Relaxed structures: R-3c NdAlO3(01-12) on C2/c BiVO4(010)

1 cell of NdAlO3(01-12) on 1 of BiVO4(010), with [01-1-1] along [001]; the film is strained by −3.1% and −3.7% in the plane and +2.6% along its normal. The learned potential PET-MAD placed the film on the substrate, for up to three pairs of terminations. DFT then relaxed up to 6 Å on each side of the interface, with the rest of the substrate held and the rest of the film rigid, and the same atoms of each slab alone.

The interface (10 Al, 8 Bi, 10 Nd, 62 O and 8 V atoms), relaxed in r2SCAN+rVV10:
98
Lattice="5.1104 0 0 0.0016 5.1177 0 0 0 57.6" pbc="T T F"
O 2.406 1.825 7.185
O 0.123 3.327 7.214
V 1.275 2.559 8.14
Bi 3.843 5.098 8.171
O 0.452 1.229 9.026
O 2.111 3.873 9.037
O 3.075 1.259 9.982
O 4.592 3.86 9.983
Bi 1.28 0.001 10.886
V 3.83 2.558 10.882
O 5.068 1.871 11.822
O 2.597 3.245 11.827
O 2.556 0.724 12.914
O 0.001 4.394 12.914
V 3.833 0 13.83
Bi 1.278 2.559 13.835
O 4.546 1.271 14.752
O 3.121 3.847 14.752
O 1.991 1.271 15.82
O 0.566 3.847 15.82
V 1.278 0 16.742
Bi 3.834 2.559 16.737
O 0.001 0.724 17.658
O 2.556 4.394 17.658
O 2.555 1.835 18.696
O 0.001 3.282 18.696
Bi 3.833 0 19.617
V 1.278 2.559 19.612
O 0.565 1.288 20.534
O 1.992 3.83 20.534
O 3.12 1.288 21.602
O 4.547 3.829 21.602
Bi 1.278 0 22.519
V 3.834 2.559 22.524
O 0 1.835 23.44
O 2.557 3.282 23.44
O 2.542 0.786 24.39
O 0.114 4.336 24.479
V 3.823 5.114 25.286
Bi 1.31 2.645 25.353
O 3.067 3.895 26.181
O 4.449 1.188 26.257
O 0.695 3.748 27.924
O 0.988 1.305 28.575
Bi 4.133 2.341 28.598
O 3.261 4.856 28.876
V 1.528 4.867 28.955
O 1.213 4.607 30.599
O 4.003 2.334 30.673
Nd 3.889 4.787 31.249
O 0.061 0.948 32.824
O 2.651 0.916 32.768
Al 3.901 2.231 32.849
O 2.625 3.537 32.9
Al 1.339 4.812 32.946
O 0.018 3.573 32.987
Nd 1.344 2.254 34.708
O 3.853 2.137 34.777
Nd 3.906 4.797 34.828
O 1.366 4.91 34.8
O 0.185 3.397 36.589
O 2.74 3.644 36.647
Al 3.88 2.241 36.705
Al 1.333 4.801 36.716
O 5.058 0.871 36.793
O 2.503 1.053 36.798
Nd 1.314 2.231 38.622
O 3.872 2.314 38.622
O 1.312 4.729 38.622
Nd 3.869 4.813 38.624
O 2.68 0.869 40.448
O 0.125 1.055 40.452
Al 3.849 2.242 40.544
Al 1.295 4.801 40.544
O 2.464 3.43 40.635
O 5.02 3.612 40.64
O 3.827 2.17 42.465
Nd 1.274 2.254 42.467
Nd 3.831 4.789 42.465
O 1.278 4.873 42.465
O 0.087 3.428 44.291
O 2.642 3.614 44.294
Al 3.81 2.242 44.386
Al 1.256 4.801 44.387
O 4.991 0.866 44.465
O 2.43 1.063 44.483
O 1.252 4.69 46.3
Nd 3.803 4.811 46.32
Nd 1.245 2.211 46.414
O 3.814 2.344 46.363
Al 1.247 4.774 48.109
O 2.598 0.852 48.222
O 0.028 0.975 48.246
O 2.459 3.517 48.446
O 4.996 3.652 48.413
Al 3.8 2.264 48.492
Nd 3.799 4.934 50.043
O 3.805 1.96 50.328

The strained slab of R-3c NdAlO3(01-12) alone (10 Al, 10 Nd and 30 O atoms), relaxed in r2SCAN+rVV10:
50
Lattice="5.1104 0 0 0.0016 5.1177 0 0 0 33.6" pbc="T T F"
O 3.927 2.521 7.095
Nd 3.951 4.731 7.463
O 0.166 0.955 8.927
Al 3.938 2.234 8.908
O 2.73 0.845 9
O 2.613 3.527 9.206
O 0.045 3.623 9.224
Al 1.383 4.832 9.3
O 3.929 2.108 10.995
Nd 1.382 2.279 10.966
Nd 3.935 4.806 11.06
O 1.366 4.965 11.082
O 0.221 3.407 12.844
Al 3.919 2.244 12.938
O 2.77 3.649 12.86
O 5.092 0.881 13.05
Al 1.362 4.817 12.978
O 2.537 1.062 13.055
Nd 1.348 2.24 14.88
O 3.906 2.324 14.879
O 1.346 4.739 14.879
Nd 3.903 4.823 14.882
O 2.715 0.879 16.706
O 0.159 1.065 16.709
Al 3.883 2.252 16.801
Al 1.329 4.81 16.801
O 2.498 3.44 16.892
O 5.054 3.621 16.898
O 3.861 2.18 18.722
Nd 1.308 2.264 18.724
Nd 3.865 4.799 18.722
O 1.312 4.883 18.722
O 0.121 3.438 20.548
Al 3.844 2.252 20.644
O 2.676 3.624 20.552
Al 1.29 4.811 20.644
O 5.025 0.875 20.722
O 2.465 1.073 20.74
O 3.848 2.354 22.62
O 1.286 4.7 22.557
Nd 3.837 4.821 22.577
Nd 1.279 2.221 22.671
Al 1.281 4.784 24.367
O 2.632 0.861 24.479
O 0.062 0.985 24.503
Al 3.834 2.274 24.749
O 2.493 3.527 24.703
O 5.03 3.662 24.67
Nd 3.833 4.944 26.3
O 3.839 1.97 26.585

The interface (10 Al, 8 Bi, 10 Nd, 62 O and 8 V atoms), relaxed in r2SCAN+rVV10:
98
Lattice="5.1104 0 0 0.0016 5.1177 0 0 0 56" pbc="T T F"
O 2.017 1.145 6.561
O 0.517 3.979 6.566
V 1.276 0.001 7.503
Bi 3.841 2.563 7.537
O 5.075 0.831 8.409
O 2.606 4.291 8.39
O 2.585 1.801 9.349
O 5.09 3.321 9.342
V 1.279 2.558 10.244
Bi 3.837 5.117 10.246
O 0.594 1.327 11.19
O 1.96 3.794 11.184
O 3.12 1.288 12.292
O 4.547 3.829 12.292
Bi 1.278 0 13.209
V 3.834 2.559 13.214
O 0 1.835 14.13
O 2.557 3.282 14.13
O 2.556 0.724 15.169
O 0.001 4.394 15.169
V 3.833 0 16.085
Bi 1.278 2.559 16.09
O 4.546 1.271 17.006
O 3.121 3.847 17.006
O 1.991 1.271 18.074
O 0.566 3.847 18.074
V 1.278 0 18.996
Bi 3.834 2.559 18.991
O 0.001 0.724 19.912
O 2.556 4.394 19.912
O 2.555 1.835 20.951
O 0.001 3.282 20.951
Bi 3.833 0 21.872
V 1.278 2.559 21.867
O 0.565 1.288 22.789
O 1.992 3.83 22.789
O 3.073 1.315 23.832
O 4.534 3.798 23.844
Bi 1.372 0.059 24.723
V 3.876 2.547 24.801
O 0.114 1.838 25.621
O 2.748 3.383 25.792
O 2.788 0.833 26.436
O 0.104 4.259 27.052
V 3.764 0.029 27.551
Bi 1.303 2.634 27.797
O 4.453 1.184 28.567
O 2.664 4.34 28.601
O 0.918 2.84 29.918
Nd 0.916 0.104 30.264
O 2.237 1.374 31.762
Al 0.936 2.678 31.808
O 4.808 1.331 31.89
O 2.175 4.027 32.042
O 4.746 3.992 31.968
Al 3.483 0.147 32.1
O 0.931 2.575 33.814
Nd 3.498 2.71 33.774
Nd 0.934 0.126 33.872
O 3.47 0.254 33.894
O 2.337 3.837 35.672
O 4.886 4.086 35.678
Al 3.474 0.13 35.788
Al 0.923 2.683 35.757
O 2.095 1.315 35.856
O 4.651 1.497 35.861
Nd 0.905 0.139 37.687
O 3.458 0.055 37.685
Nd 3.462 2.675 37.685
O 0.909 2.758 37.685
O 4.828 1.313 39.511
O 2.273 1.499 39.515
Al 3.441 0.127 39.607
Al 0.886 2.686 39.607
O 4.612 3.874 39.698
O 2.058 4.056 39.704
Nd 0.867 0.116 41.528
O 3.424 0.199 41.528
O 0.865 2.614 41.528
Nd 3.422 2.698 41.53
Al 3.402 0.127 43.45
Al 0.848 2.686 43.45
O 2.235 3.872 43.354
O 4.79 4.058 43.357
O 2.028 1.31 43.528
O 4.578 1.507 43.546
O 3.398 0.016 45.363
Nd 0.839 0.137 45.383
O 0.851 2.788 45.426
Nd 3.393 2.655 45.477
Al 3.393 0.1 47.172
O 4.746 1.296 47.285
O 2.176 1.419 47.309
O 4.607 3.961 47.509
O 2.033 4.096 47.476
Al 0.837 2.708 47.555
Nd 0.835 0.261 49.106
O 0.842 2.404 49.391
